Relaxed structures from a DFT study of H2O adsorbed on bare Ag(111)

They can include metastable forms and reference structures, such as a clean host or a free molecule. Learned potentials proposed many of the starting structures, and made any amorphous part.

A slab (Ag64H2O), relaxed in r2SCAN+rVV10 with the first 32 atoms held:
67
Lattice="11.5303 0 0 -5.7651 9.9855 0 0 0 24" pbc="T T F"
Ag 0 1.664 5
Ag 2.883 1.664 5
Ag 5.765 1.664 5
Ag 8.648 1.664 5
Ag -1.441 4.161 5
Ag 1.441 4.161 5
Ag 4.324 4.161 5
Ag 7.206 4.161 5
Ag -2.883 6.657 5
Ag 0 6.657 5
Ag 2.883 6.657 5
Ag 5.765 6.657 5
Ag -4.324 9.153 5
Ag -1.441 9.153 5
Ag 1.441 9.153 5
Ag 4.324 9.153 5
Ag 1.441 0.832 7.354
Ag 4.324 0.832 7.354
Ag 7.206 0.832 7.354
Ag 10.089 0.832 7.354
Ag 0 3.329 7.354
Ag 2.883 3.329 7.354
Ag 5.765 3.329 7.354
Ag 8.648 3.329 7.354
Ag -1.441 5.825 7.354
Ag 1.441 5.825 7.354
Ag 4.324 5.825 7.354
Ag 7.206 5.825 7.354
Ag -2.883 8.321 7.354
Ag 0 8.321 7.354
Ag 2.883 8.321 7.354
Ag 5.765 8.321 7.354
Ag 2.859 0.013 9.687
Ag 5.743 0.013 9.69
Ag 8.627 0.013 9.687
Ag 11.508 0.013 9.691
Ag 1.418 2.508 9.685
Ag 4.301 2.51 9.691
Ag 7.184 2.509 9.692
Ag 10.067 2.506 9.685
Ag -0.023 5.013 9.699
Ag 2.861 5.005 9.685
Ag 5.742 5.006 9.692
Ag 8.624 5.006 9.687
Ag -1.458 7.499 9.704
Ag 1.412 7.499 9.701
Ag 4.303 7.504 9.684
Ag 7.183 7.504 9.687
Ag -0.024 1.68 12.035
Ag 2.856 1.679 12.036
Ag 5.74 1.682 12.034
Ag 8.624 1.678 12.035
Ag -1.473 4.164 12.017
Ag 1.424 4.164 12.02
Ag 4.299 4.175 12.036
Ag 7.18 4.175 12.035
Ag -2.92 6.668 12.024
Ag 2.873 6.67 12.018
Ag 5.74 6.672 12.036
Ag -4.35 9.169 12.031
Ag -1.471 9.18 12.026
Ag 1.423 9.177 12.025
Ag 4.301 9.168 12.034
Ag -0.027 6.676 12.063
O 0.089 6.463 14.593
H -0.232 5.562 14.72
H 1.042 6.404 14.739

A slab (Ag64H2O), relaxed in r2SCAN+rVV10 with the first 32 atoms held:
67
Lattice="11.5303 0 0 -5.7651 9.9855 0 0 0 24" pbc="T T F"
Ag 0 1.664 5
Ag 2.883 1.664 5
Ag 5.765 1.664 5
Ag 8.648 1.664 5
Ag -1.441 4.161 5
Ag 1.441 4.161 5
Ag 4.324 4.161 5
Ag 7.206 4.161 5
Ag -2.883 6.657 5
Ag 0 6.657 5
Ag 2.883 6.657 5
Ag 5.765 6.657 5
Ag -4.324 9.153 5
Ag -1.441 9.153 5
Ag 1.441 9.153 5
Ag 4.324 9.153 5
Ag 1.441 0.832 7.354
Ag 4.324 0.832 7.354
Ag 7.206 0.832 7.354
Ag 10.089 0.832 7.354
Ag 0 3.329 7.354
Ag 2.883 3.329 7.354
Ag 5.765 3.329 7.354
Ag 8.648 3.329 7.354
Ag -1.441 5.825 7.354
Ag 1.441 5.825 7.354
Ag 4.324 5.825 7.354
Ag 7.206 5.825 7.354
Ag -2.883 8.321 7.354
Ag 0 8.321 7.354
Ag 2.883 8.321 7.354
Ag 5.765 8.321 7.354
Ag 2.858 0.013 9.687
Ag 5.742 0.013 9.688
Ag 8.628 0.013 9.686
Ag 11.507 0.013 9.692
Ag 1.418 2.507 9.684
Ag 4.3 2.51 9.691
Ag 7.184 2.509 9.692
Ag 10.067 2.506 9.686
Ag -0.023 5.013 9.7
Ag 2.861 5.005 9.685
Ag 5.742 5.006 9.691
Ag 8.625 5.005 9.689
Ag -1.459 7.499 9.704
Ag 1.412 7.499 9.7
Ag 4.303 7.503 9.685
Ag 7.183 7.503 9.688
Ag -0.024 1.678 12.036
Ag 2.856 1.679 12.036
Ag 5.739 1.681 12.034
Ag 8.624 1.677 12.035
Ag -1.471 4.164 12.022
Ag 1.424 4.162 12.018
Ag 4.298 4.175 12.036
Ag 7.179 4.174 12.034
Ag -2.921 6.668 12.026
Ag 2.871 6.67 12.02
Ag 5.739 6.672 12.036
Ag -4.351 9.168 12.031
Ag -1.471 9.18 12.025
Ag 1.423 9.177 12.021
Ag 4.299 9.166 12.036
Ag -0.03 6.673 12.062
O 0.177 6.571 14.593
H 0.367 5.635 14.731
H 1.022 7.014 14.733

A slab (Ag64H2O), relaxed in r2SCAN+rVV10 with the first 32 atoms held:
67
Lattice="11.5303 0 0 -5.7651 9.9855 0 0 0 24" pbc="T T F"
Ag 0 1.664 5
Ag 2.883 1.664 5
Ag 5.765 1.664 5
Ag 8.648 1.664 5
Ag -1.441 4.161 5
Ag 1.441 4.161 5
Ag 4.324 4.161 5
Ag 7.206 4.161 5
Ag -2.883 6.657 5
Ag 0 6.657 5
Ag 2.883 6.657 5
Ag 5.765 6.657 5
Ag -4.324 9.153 5
Ag -1.441 9.153 5
Ag 1.441 9.153 5
Ag 4.324 9.153 5
Ag 1.441 0.832 7.354
Ag 4.324 0.832 7.354
Ag 7.206 0.832 7.354
Ag 10.089 0.832 7.354
Ag 0 3.329 7.354
Ag 2.883 3.329 7.354
Ag 5.765 3.329 7.354
Ag 8.648 3.329 7.354
Ag -1.441 5.825 7.354
Ag 1.441 5.825 7.354
Ag 4.324 5.825 7.354
Ag 7.206 5.825 7.354
Ag -2.883 8.321 7.354
Ag 0 8.321 7.354
Ag 2.883 8.321 7.354
Ag 5.765 8.321 7.354
Ag 2.858 0.013 9.685
Ag 5.742 0.014 9.686
Ag 8.628 0.014 9.686
Ag 11.508 0.013 9.691
Ag 1.419 2.508 9.687
Ag 4.301 2.509 9.691
Ag 7.183 2.51 9.692
Ag 10.067 2.507 9.687
Ag -0.023 5.013 9.704
Ag 2.861 5.005 9.69
Ag 5.743 5.006 9.691
Ag 8.625 5.005 9.686
Ag -1.459 7.499 9.698
Ag 1.412 7.499 9.703
Ag 4.302 7.503 9.688
Ag 7.182 7.504 9.684
Ag -0.024 1.677 12.033
Ag 2.858 1.677 12.036
Ag 5.74 1.679 12.038
Ag 8.623 1.678 12.036
Ag -1.475 4.166 12.023
Ag 1.423 4.164 12.025
Ag 4.303 4.173 12.033
Ag 7.18 4.174 12.037
Ag -2.922 6.669 12.017
Ag 2.87 6.671 12.025
Ag 5.741 6.672 12.036
Ag -4.347 9.166 12.033
Ag -1.471 9.18 12.019
Ag 1.42 9.18 12.02
Ag 4.301 9.168 12.033
Ag -0.02 6.667 12.062
O -0.224 6.843 14.589
H -1.151 6.608 14.724
H -0.194 7.799 14.717

A slab (Ag64H2O), relaxed in rev-vdW-DF2 with the first 32 atoms held:
67
Lattice="11.6167 0 0 -5.8084 10.0604 0 0 0 24.18" pbc="T T F"
Ag 0 1.676 5.037
Ag 2.905 1.676 5.037
Ag 5.808 1.676 5.037
Ag 8.713 1.676 5.037
Ag -1.452 4.192 5.037
Ag 1.452 4.192 5.037
Ag 4.356 4.192 5.037
Ag 7.26 4.192 5.037
Ag -2.905 6.707 5.037
Ag 0 6.707 5.037
Ag 2.905 6.707 5.037
Ag 5.808 6.707 5.037
Ag -4.356 9.222 5.037
Ag -1.452 9.222 5.037
Ag 1.452 9.222 5.037
Ag 4.356 9.222 5.037
Ag 1.452 0.838 7.409
Ag 4.356 0.838 7.409
Ag 7.26 0.838 7.409
Ag 10.165 0.838 7.409
Ag 0 3.354 7.409
Ag 2.905 3.354 7.409
Ag 5.808 3.354 7.409
Ag 8.713 3.354 7.409
Ag -1.452 5.869 7.409
Ag 1.452 5.869 7.409
Ag 4.356 5.869 7.409
Ag 7.26 5.869 7.409
Ag -2.905 8.383 7.409
Ag 0 8.383 7.409
Ag 2.905 8.383 7.409
Ag 5.808 8.383 7.409
Ag 2.888 0.009 9.77
Ag 5.78 0.009 9.775
Ag 8.691 0.013 9.76
Ag 11.594 0.014 9.757
Ag 1.428 2.528 9.757
Ag 4.335 2.528 9.758
Ag 7.241 2.528 9.759
Ag 10.143 2.527 9.763
Ag -0.022 5.042 9.76
Ag 2.882 5.042 9.763
Ag 5.786 5.043 9.765
Ag 8.691 5.04 9.759
Ag -1.474 7.565 9.775
Ag 1.431 7.557 9.762
Ag 4.335 7.558 9.763
Ag 7.238 7.557 9.758
Ag -0.022 1.689 12.125
Ag 2.876 1.702 12.111
Ag 5.787 1.701 12.114
Ag 8.69 1.69 12.124
Ag -1.475 4.204 12.124
Ag 1.429 4.204 12.127
Ag 4.332 4.206 12.129
Ag 7.237 4.205 12.127
Ag -2.936 6.712 12.113
Ag -0.018 6.71 12.117
Ag 2.884 6.718 12.125
Ag 5.784 6.72 12.129
Ag -4.392 9.233 12.111
Ag 1.44 9.235 12.117
Ag 4.334 9.236 12.127
Ag -1.472 9.233 12.155
O -1.667 9.333 14.752
H 3.984 0.224 14.894
H -2.538 8.916 14.893

A slab (Ag64H2O), relaxed in vdW-DF2 with the first 32 atoms held:
67
Lattice="12.2405 0 0 -6.1203 10.6006 0 0 0 25.4784" pbc="T T F"
Ag 0 1.767 5.308
Ag 3.061 1.767 5.308
Ag 6.12 1.767 5.308
Ag 9.181 1.767 5.308
Ag -1.53 4.417 5.308
Ag 1.53 4.417 5.308
Ag 4.59 4.417 5.308
Ag 7.65 4.417 5.308
Ag -3.061 7.067 5.308
Ag 0 7.067 5.308
Ag 3.061 7.067 5.308
Ag 6.12 7.067 5.308
Ag -4.59 9.717 5.308
Ag -1.53 9.717 5.308
Ag 1.53 9.717 5.308
Ag 4.59 9.717 5.308
Ag 1.53 0.883 7.807
Ag 4.59 0.883 7.807
Ag 7.65 0.883 7.807
Ag 10.71 0.883 7.807
Ag 0 3.534 7.807
Ag 3.061 3.534 7.807
Ag 6.12 3.534 7.807
Ag 9.181 3.534 7.807
Ag -1.53 6.184 7.807
Ag 1.53 6.184 7.807
Ag 4.59 6.184 7.807
Ag 7.65 6.184 7.807
Ag -3.061 8.834 7.807
Ag 0 8.834 7.807
Ag 3.061 8.834 7.807
Ag 6.12 8.834 7.807
Ag 3.057 0.002 10.301
Ag 6.108 0.002 10.306
Ag 9.174 0.005 10.287
Ag 12.232 0.007 10.285
Ag 1.52 2.655 10.284
Ag 4.583 2.656 10.286
Ag 7.646 2.655 10.287
Ag 10.704 2.654 10.293
Ag -0.007 5.303 10.287
Ag 3.053 5.305 10.292
Ag 6.112 5.305 10.293
Ag 9.174 5.302 10.286
Ag -1.538 7.961 10.306
Ag 1.524 7.954 10.289
Ag 4.583 7.955 10.292
Ag 7.641 7.954 10.286
Ag -0.002 1.768 12.803
Ag 3.051 1.784 12.786
Ag 6.12 1.783 12.789
Ag 9.179 1.769 12.801
Ag -1.533 4.417 12.801
Ag 1.526 4.418 12.804
Ag 4.586 4.421 12.805
Ag 7.647 4.419 12.8
Ag -3.074 7.059 12.789
Ag 0.004 7.056 12.789
Ag 3.06 7.068 12.803
Ag 6.115 7.069 12.805
Ag -4.609 9.717 12.786
Ag -1.529 9.717 12.815
Ag 1.542 9.719 12.79
Ag 4.587 9.72 12.804
O -1.632 9.767 15.56
H 4.306 0.094 15.786
H -2.449 9.29 15.786

The free adsorbate (H2O), relaxed in rev-vdW-DF2:
3
H2O
O 0.026 0.394 0.045
H -0.776 -0.143 -0.055
H 0.751 -0.25 0.011

The free adsorbate (H2O), relaxed in vdW-DF2:
3
H2O
O 0.026 0.392 0.045
H -0.776 -0.142 -0.055
H 0.75 -0.25 0.011
